Relaxed structures: amorphous Al71Si15Ca14 oxide

A learned potential made each cell by melting and quenching, and DFT then relaxed it at 0 K.

A cell of the glass, with its volume free (Al28Ca6O60Si6), relaxed in r2SCAN+rVV10:
100
Lattice="10.4675 0 0 0 10.4675 0 0 0 10.4675" pbc="T T T"
O 6.044 6.794 0.056
O 6.118 1.377 0.291
O 10.278 0.164 0.37
Al 8.914 4.112 0.409
O 1.042 2.308 0.482
Si 1.432 3.884 0.49
Al 6.389 8.423 0.495
O 5.05 4.389 0.581
O 0.174 4.963 0.706
O 4.818 9.251 0.761
Al 5.078 2.69 1.001
O 2.64 10.447 0.954
O 8.9 2.444 1.115
Al 0.256 6.734 1.143
Al 9.382 9.327 1.258
Al 1.111 0.641 1.548
Al 7.479 1.481 1.477
Ca 4.109 6.225 1.506
O 2.525 4.106 1.662
O 8.183 4.99 1.807
O 9.272 7.524 1.808
O 1.779 7.158 1.886
O 4.029 1.817 2.22
O 6.761 8.067 2.248
Al 4.107 10.333 2.156
O 8.157 10.462 2.229
O 6.495 2.676 2.34
Al 7.783 6.623 2.443
O 0.366 9.65 2.494
Al 2.703 2.817 2.868
O 1.38 1.706 2.979
Al 1.629 8.547 2.979
Al 7.18 4.092 3.092
O 6.083 5.52 3.096
Al 7.062 9.493 3.234
O 5.555 10.33 3.236
O 3.155 9.322 3.257
O 0.782 5.141 3.585
O 3.56 5.976 3.675
O 8.483 6.399 4.064
O 8.649 3.646 4.192
Si 2.03 5.967 4.219
O 3.43 3.504 4.438
Al 4.986 5.044 4.439
Al 9.679 5.089 4.381
Ca 10.224 1.606 4.486
O 1.497 7.546 4.48
Ca 5.144 1.515 4.701
O 7.691 8.942 4.801
O 6.15 3.681 4.855
Ca 4.152 8.402 4.993
O 7.617 1.278 5.212
Al 8.505 7.393 5.536
Al 7.61 3 5.599
O 1.034 3.135 5.655
Si 2.611 2.969 5.828
O 2.131 5.724 5.849
O 5.076 6.153 5.787
O 3.147 1.437 5.899
O 9.913 5.755 5.974
Al 7.28 10.219 6.012
O 0.576 0.364 6.099
O 9.99 8.211 6.061
O 5.552 10.059 6.096
Al 0.761 6.948 6.167
O 3.067 9.319 6.701
O 7.434 6.938 6.828
Al 2.146 0.353 6.989
O 8.524 3.389 6.985
Al 10.136 9.673 6.955
Si 5.93 6.544 7.138
O 3.208 3.647 7.255
O 8.432 9.88 7.319
Ca 0.108 4.171 7.473
Al 4.711 9.482 7.561
O 4.972 7.748 7.665
Ca 3.296 5.995 7.816
O 1.158 6.856 7.898
O 6.306 2.173 7.962
O 1.818 1.706 8.23
O 5.586 5.36 8.203
O 0.761 9.463 8.307
Al 7.86 2.843 8.523
Si 2.857 2.839 8.7
O 6.151 9.987 8.71
O 3.882 0.069 8.778
Si 1.167 8.057 9.01
Al 7.847 10.114 8.977
Al 5.391 1.184 9.085
O 8.497 1.247 9.201
O 9.747 3.366 9.371
O 2.109 4.16 9.455
O 2.701 8.065 9.58
O 4.091 2.421 9.657
O 7.509 4.176 9.751
Al 6.09 5.175 9.88
Al 9.909 1.763 10.177
O 0.124 7.701 10.164
Al 3.416 9.555 10.154
O 7.97 9.127 10.437

A cell of the glass, with its volume free (Al28Ca5O59Si6), relaxed in r2SCAN+rVV10:
98
Lattice="10.4664 0 0 0 10.4664 0 0 0 10.4664" pbc="T T T"
Ca 9.326 8.89 0.017
Al 1.472 3.614 0.152
O 0.181 0.271 0.276
O 3.246 1.127 0.404
O 1.436 7.914 0.379
Al 7.834 5.892 0.743
O 9.34 6.762 0.775
Al 5.679 9.519 0.813
O 8.325 4.166 0.88
O 4.872 7.909 0.936
Al 6.967 2.889 1.023
O 1.37 5.142 0.961
Al 0.58 6.626 1.187
O 4.536 5.283 1.306
O 7.32 9.197 1.426
O 1.045 2.651 1.542
Al 0.604 0.983 1.781
Si 5.176 6.648 1.889
Si 3.426 0.76 1.953
O 6.828 6.564 2.061
O 4.562 10.094 2.097
O 2.004 0.128 2.467
Ca 2.772 8.405 2.523
Ca 2.676 4.124 2.564
O 6.802 2.838 2.717
O 9.725 1.049 2.888
O 3.827 2.009 2.946
O 0.816 7.005 2.951
Al 7.502 8.508 3.005
Ca 9.661 3.41 3.173
O 4.376 6.858 3.323
O 9.315 8.626 3.493
O 8.971 6.037 3.949
Si 10.087 7.216 4.026
O 7.304 10.098 4.015
Al 9.023 10.432 4.012
O 0.996 3.773 4.248
Al 6.643 3.449 4.312
O 6.097 5.13 4.538
O 6.827 7.729 4.493
Al 4.326 1.631 4.578
O 3.564 4.414 4.556
Al 4.47 5.844 4.798
O 2.661 8.757 4.801
Al 7.479 6.137 4.895
O 4.828 10.43 4.941
O 8.217 3.513 5.037
Al 6.395 9.288 5.346
O 5.625 2.488 5.403
Al 2.26 3.625 5.352
O 9.604 0.241 5.614
O 2.926 1.986 5.614
O 0.027 7.416 5.604
Si 3.768 9.415 5.729
Ca 0.92 9.455 6.18
O 3.881 6.32 6.42
O 5.005 8.55 6.355
Al 8.845 4.101 6.577
O 7.856 5.669 6.571
O 7.562 9.272 6.668
Al 8.789 1.034 6.938
O 2.969 10.21 6.873
O 9.673 2.558 6.98
O 10.353 4.913 7.004
O 2.206 3.981 7.126
Al 5.799 2.602 7.19
Al 10.355 6.634 7.235
Al 2.922 1.41 7.296
O 7.111 1.461 7.579
O 5.875 4.291 7.607
Al 0.607 3.327 7.737
Al 2.824 5.56 7.652
Al 4.656 7.371 7.791
O 6.457 7.092 7.878
Si 7.656 8.292 7.939
O 1.395 1.636 8.131
O 4.405 1.919 8.092
Si 6.999 5.364 8.142
O 1.488 6.701 8.076
O 9.087 7.525 8.137
O 8.243 4.217 8.393
O 9.194 0.423 8.54
O 0.911 9.31 8.479
O 3.656 8.381 8.755
O 4.081 5.807 8.854
Al 0.436 0.412 9.048
Al 7.374 0.603 9.227
Al 2.014 8.125 9.179
O 7.367 9.216 9.242
O 0.143 3.486 9.466
Al 8.887 3.399 9.805
O 6.793 5.682 9.792
Al 4.481 1.869 9.912
O 3.118 3.541 10.006
O 5.762 0.504 10.146
Al 4.521 4.671 10.123
O 7.984 1.946 10.313
O 5.575 3.197 10.434

A cell of the glass, with its volume free (Al28Ca6O60Si6), relaxed in r2SCAN+rVV10:
100
Lattice="10.8668 0 0 0 10.8668 0 0 0 10.8668" pbc="T T T"
O 8.312 0.191 0.071
Al 9.522 9.795 0.081
Al 4.853 9.931 0.383
O 2.097 7.032 0.639
O 2.307 1.527 0.699
O 3.04 4.049 0.877
O 8.777 8.529 1.055
Al 1.796 10.733 1.097
Al 7.116 8.093 1.204
O 6.918 4.608 1.261
O 10.805 10.262 1.29
Al 3.139 5.71 1.45
O 6.177 9.518 1.418
O 3.467 9.85 1.427
Al 7.585 2.966 1.543
Si 2.402 2.779 1.75
O 10.545 5.559 1.669
O 9.246 3.228 1.774
O 4.651 6.358 1.887
Al 0.952 6.73 2.082
O 0.92 3.197 2.183
Ca 7.84 10.78 2.338
Si 10.45 4.066 2.394
Al 6.103 5.611 2.413
O 6.815 1.9 2.633
O 7.129 7.07 2.666
O 2.186 5.85 2.925
O 1.734 10.55 2.945
O 3.346 2.428 2.985
Al 0.181 9.671 3.039
O 0.247 7.931 3.056
Al 3.299 9.762 3.187
O 4.564 10.756 3.927
O 10.245 4.181 4.032
O 5.819 5.062 4.011
O 8.336 9.018 3.971
O 8.917 1.251 4.136
Si 7.385 7.732 4.186
Al 3.904 1.51 4.318
Ca 3.879 6.659 4.255
Al 7.065 1.862 4.401
O 3.02 8.62 4.431
O 10.554 10.101 4.647
O 5.941 8.249 4.739
O 7.025 0.122 4.939
O 5.353 2.341 4.938
Al 9.578 2.728 4.904
O 8.058 6.522 5.045
Ca 10.462 6.513 5.016
O 7.867 3.362 5.097
Al 5.601 9.953 5.143
Al 8.875 10.475 5.06
Al 5.187 4.041 5.25
O 3.554 4.639 5.439
O 2.782 1.055 5.56
Ca 1.642 9.9 5.767
Al 7.681 4.967 5.876
O 10.314 2.053 6.277
O 1.397 5.8 6.482
O 6.071 4.734 6.649
Si 2.515 4.651 6.681
O 10.717 7.878 6.829
O 8.679 9.869 6.811
O 1.831 3.202 6.86
O 9.06 5.016 6.947
O 5.532 10.137 6.89
Al 2.856 1.62 7.195
Al 7.154 10.09 7.642
Al 0.34 2.468 7.653
O 0.512 10.358 7.687
Al 0.861 6.848 7.833
Al 10.082 9.227 7.752
O 4.388 2.126 7.875
O 3.386 4.899 8.025
O 3.27 10.737 7.977
Al 5.118 5.227 8.086
Al 4.982 0.482 8.219
O 6.895 0.813 8.334
O 5.459 6.899 8.253
Si 9.542 4.769 8.474
O 1.603 1.624 8.628
O 2.084 7.673 8.675
O 10.256 3.373 8.751
Al 1.746 10.712 8.823
O 10.61 5.956 8.876
O 6.844 9.027 8.987
O 8.312 5.018 9.538
Si 5.874 7.834 9.455
O 9.833 8.915 9.468
O 5.403 4.42 9.585
Ca 3.503 3.091 9.719
Al 7.031 0.981 10.066
O 5.251 0.4 10.158
Al 2.619 8.185 10.199
O 4.466 8.494 10.174
Al 6.916 4.335 10.341
O 1.894 9.858 10.35
Ca 9.398 6.773 10.611
O 7.172 2.603 10.705
O 6.697 7.099 10.685

A cell of the glass, with its volume free (Al28Ca5O59Si6), relaxed in r2SCAN+rVV10:
98
Lattice="10.52 0 0 0 10.52 0 0 0 10.52" pbc="T T T"
O 5.695 6.491 0.16
O 8.465 10.221 0.17
Al 5.842 2.17 0.254
O 2.389 7.28 0.331
O 7.919 5.058 0.453
O 5.498 9.378 0.503
O 3.504 5.029 0.989
O 2.279 2.783 1.112
Al 9.623 5.056 1.079
O 3.054 10.299 1.075
Al 7.152 9.819 1.32
Ca 8.76 1.874 1.412
Al 6.988 6.267 1.402
O 6.532 0.953 1.509
Al 1.921 1.069 1.565
Al 2.32 6.179 1.626
O 7.253 8.033 1.729
O 5.2 2.895 1.842
Al 3.595 3.535 1.932
O 0.884 5.183 2.03
O 0.324 0.864 2.198
O 8.927 6.322 2.272
O 9.524 3.778 2.533
Ca 4.417 8.515 2.528
Al 8.784 8.081 2.78
O 8.386 9.9 2.803
O 6.546 5.422 3.018
O 2.919 1.692 3.068
Al 5.892 1.732 3.091
O 2.652 7.101 3.052
O 0.01 8.607 3.078
Al 10.066 10.327 3.285
Si 0.297 4.314 3.363
O 3.491 4.341 3.498
O 4.972 0.204 3.598
O 7.55 1.91 3.64
O 2.579 9.627 3.75
Al 1.558 8.202 3.816
Al 8.228 5.695 3.924
Si 3.428 0.431 3.988
Al 5.234 4.573 3.965
O 1.198 3.401 4.36
O 10.133 5.393 4.435
O 8.193 7.501 4.379
O 5.17 2.832 4.477
O 5.383 7.925 4.485
Al 2.999 2.989 4.661
O 9.763 0.488 4.864
Al 8.043 0.863 4.886
Al 6.916 8.369 5.18
O 2.984 1.154 5.374
O 7.782 4.99 5.478
O 1.172 7.888 5.478
O 4.988 5.25 5.569
O 7.055 10.037 5.605
Al 4.955 6.926 5.853
Al 10.477 5.317 6.152
O 7.8 1.73 6.473
Ca 10.238 1.843 6.537
Ca 6.192 3.441 6.524
O 3.127 3.232 6.617
O 1.732 5.618 6.564
Si 2.053 7.27 6.635
O 3.597 7.636 6.649
O 6.574 7.352 6.721
Al 7.798 6 6.902
Al 6.609 0.534 7.045
Al 3.34 1.473 7.066
O 9.529 6.53 7.076
O 5.054 1.257 7.179
O 10.157 3.987 7.258
Al 2.791 4.607 7.666
O 1.776 0.864 7.784
O 1.394 7.59 8.106
O 7.33 4.916 8.159
O 9.753 0.421 8.427
O 3.899 5.621 8.514
O 7.062 10.165 8.454
Al 10.14 7.369 8.569
O 8.821 8.425 8.803
O 1.67 4.016 8.928
Al 10.427 4.547 8.896
Si 0.805 0.31 8.99
Ca 5.827 8.07 9.045
Si 8.538 9.982 9.115
O 3.723 9.253 9.222
Al 2.26 8.321 9.554
O 0.882 9.378 9.625
Al 7.159 4.129 9.689
O 10.196 6.067 9.745
O 5.422 3.808 9.905
O 4.583 1.211 9.98
O 7.49 2.463 10.085
Al 4.529 5.301 10.108
O 1.045 1.312 10.218
Al 1.284 3.025 10.3
O 10.163 3.656 10.432
Si 4.224 10.253 10.455

A cell of the glass, with its volume free (Al28Ca6O60Si6), relaxed in r2SCAN+rVV10:
100
Lattice="10.6358 0 0 0 10.6358 0 0 0 10.6358" pbc="T T T"
O 9.934 2.273 0.097
O 5.896 10.251 0.076
Al 8.828 3.701 0.163
O 3.795 7.1 0.283
O 10.09 10.18 0.373
O 0.986 7.08 0.489
Ca 5.361 4.175 0.611
Al 7.437 6.924 0.612
Si 10.56 1.029 0.849
Ca 1.32 3.544 0.794
O 1.494 1.209 0.985
O 9.935 4.763 0.986
O 9.009 7.694 1.042
Al 10.236 6.421 1.292
O 7.647 3.043 1.369
Al 2.454 6.828 1.409
O 6.223 7.894 1.542
Al 9.216 9.325 1.671
Al 6.01 9.701 1.794
Ca 2.591 10.178 1.908
O 7.739 10.375 1.961
Al 8.039 1.502 2.196
O 2.279 5.203 2.174
O 4.685 0.099 2.419
O 9.822 1.226 2.376
O 7.584 5.892 2.499
O 2.319 8.053 2.672
Al 7.405 4.047 3.015
O 5.634 4.186 3.021
O 10.411 6.71 3.049
O 10.447 9.46 2.988
Al 6.555 7.268 3.157
O 2.2 2.832 3.351
Al 0.786 8.056 3.502
O 7.435 2.21 3.663
Si 2.1 4.489 3.657
O 5.992 9.136 3.652
O 8.043 7.885 3.932
Al 10.269 0.428 3.986
Al 8.969 6.326 4.071
Al 4.914 10.591 4.202
O 1.505 0.34 4.282
O 8.629 4.531 4.272
O 0.673 4.608 4.336
O 5.491 6.587 4.393
Al 4.987 4.823 4.505
Si 2.383 1.792 4.59
O 3.275 4.919 4.626
Al 7.409 9.323 4.742
O 3.86 1.257 4.76
O 8.779 10.443 4.829
O 9.803 1.999 4.879
Al 8.024 1.45 5.14
Al 10.026 3.757 5.102
O 1.199 8.339 5.209
O 3.927 9.284 5.213
O 6.407 0.385 5.282
Al 2.244 9.725 5.549
Al 4.982 7.837 5.577
O 9.457 6.733 5.701
O 1.696 2.318 5.958
O 5.476 4.018 6.039
O 6.421 8.737 6.205
Al 0.166 7.499 6.426
O 4.239 6.711 6.667
O 7.738 2.165 6.761
O 9.994 3.913 6.865
O 1.935 10.521 7.031
Al 6.121 10.451 6.979
O 1.113 6.135 7.084
Al 6.036 2.704 7.208
Si 1.419 1.398 7.323
Al 5.223 5.208 7.433
O 5.225 1.185 7.62
Al 2.768 6.366 7.563
Ca 8.195 7.736 7.632
O 10.268 8.566 7.636
Al 9.226 2.561 7.737
O 6.698 6.084 7.682
O 10.522 1.407 7.814
O 3.571 4.908 8.136
Al 10.634 5.096 8.066
O 7.146 10.032 8.32
O 2.447 2.023 8.403
O 5.988 3.856 8.544
O 9.22 5.911 8.662
O 2.557 7.703 8.651
Al 7.604 5.037 8.776
O 4.915 8.735 8.924
Al 2.708 3.659 8.986
O 8.499 3.449 9.066
O 1.11 4.33 9.205
Ca 0.633 8.799 9.49
Si 6.373 9.263 9.517
Ca 3.984 0.947 9.68
O 7.285 7.991 9.823
Si 3.586 8.255 9.772
O 2.884 9.591 10.383
O 3.518 3.225 10.478
O 7.301 5.298 10.539

A cell of the glass, with its volume free (Al28Ca5O59Si6), relaxed in r2SCAN+rVV10:
98
Lattice="10.5001 0 0 0 10.5001 0 0 0 10.5001" pbc="T T T"
O 5.816 7.388 0.035
Al 6.78 8.996 0.146
O 7.297 4.598 0.204
Al 3.972 10.097 0.786
O 7.918 10.27 0.783
O 3.474 1.167 1.34
Al 7.049 1.339 1.298
Al 9.652 0.309 1.36
O 0.811 1.198 1.352
O 10.33 4.297 1.441
O 3.143 4.01 1.554
Si 6.612 4.352 1.662
O 7.313 7.953 1.661
O 4.288 8.476 1.681
O 5.886 2.847 1.812
O 5.462 5.431 1.801
Al 5.644 7.152 1.864
O 8.702 1.812 1.976
Al 4.109 2.622 2.112
O 5.871 0.399 2.421
O 2.173 9.63 2.367
Al 9.279 3.42 2.538
Al 2.063 0.958 2.608
O 7.793 4.378 2.755
O 9.569 9.714 2.849
Ca 1.512 4.786 2.962
Si 3.256 8.615 2.967
Al 8.181 8.62 3.012
O 2.771 7.149 3.422
O 3.145 2.165 3.547
O 5.453 7.029 3.741
O 10.477 3.381 3.839
Si 5.685 10.211 3.876
O 8.464 7.169 4.009
O 4.153 9.52 4.008
O 6.943 9.226 4.102
O 1.142 0.749 4.224
O 4.407 4.561 4.406
Al 10.238 10.195 4.435
Al 3.909 6.302 4.546
Al 6.843 6.949 4.802
O 7.271 2.714 4.859
Al 5.917 3.796 5.022
Al 0.402 2.286 5.088
O 5.525 0.624 5.188
O 9.436 1.116 5.182
O 2.304 5.307 5.279
Ca 3.207 0.82 5.507
O 10.212 8.88 5.504
O 6.624 5.33 5.642
Al 9.255 7.475 5.596
Al 3.275 3.815 5.779
Si 8.305 2.084 5.886
O 4.039 7.292 6.014
O 1.828 2.645 6.09
O 10.023 6.018 6.116
O 4.859 2.92 6.154
O 7.59 7.7 6.291
O 9.369 3.173 6.458
Al 1.217 5.895 6.526
Al 5.936 0.641 6.866
O 3.091 9.704 7.042
O 7.595 1.195 7.063
Si 3.168 8.091 7.089
O 1.729 7.361 7.328
Al 6.756 5.318 7.398
Al 9.574 4.626 7.478
O 5.75 9.525 7.535
O 3.296 3.961 7.623
O 0.81 4.623 7.658
Al 6.759 8.137 7.758
O 4.658 1.207 7.993
Al 4.75 3.009 8.121
Al 1.732 3.164 8.075
O 6.445 3.737 8.116
O 8.291 5.665 8.058
O 5.812 6.61 8.068
Al 4.208 10.011 8.615
O 1.242 1.603 8.679
O 3.772 8.083 8.659
Ca 8.624 0.299 9.004
O 7.739 8.603 9.146
O 9.397 3.7 9.179
Al 4.68 6.779 9.413
Al 7.639 3.427 9.466
Ca 1.428 7.881 9.658
O 4.384 3.35 9.85
O 1.738 3.855 9.877
O 2.756 10.059 9.934
Al 1.316 0.668 10.136
O 7.292 1.862 10.074
O 3.385 5.874 10.103
O 0.038 6.282 10.057
Ca 8.356 6.568 10.187
O 5.33 9.993 10.176
Al 0.123 4.534 10.252
O 10.376 10.09 10.26
Si 3.221 4.284 10.443
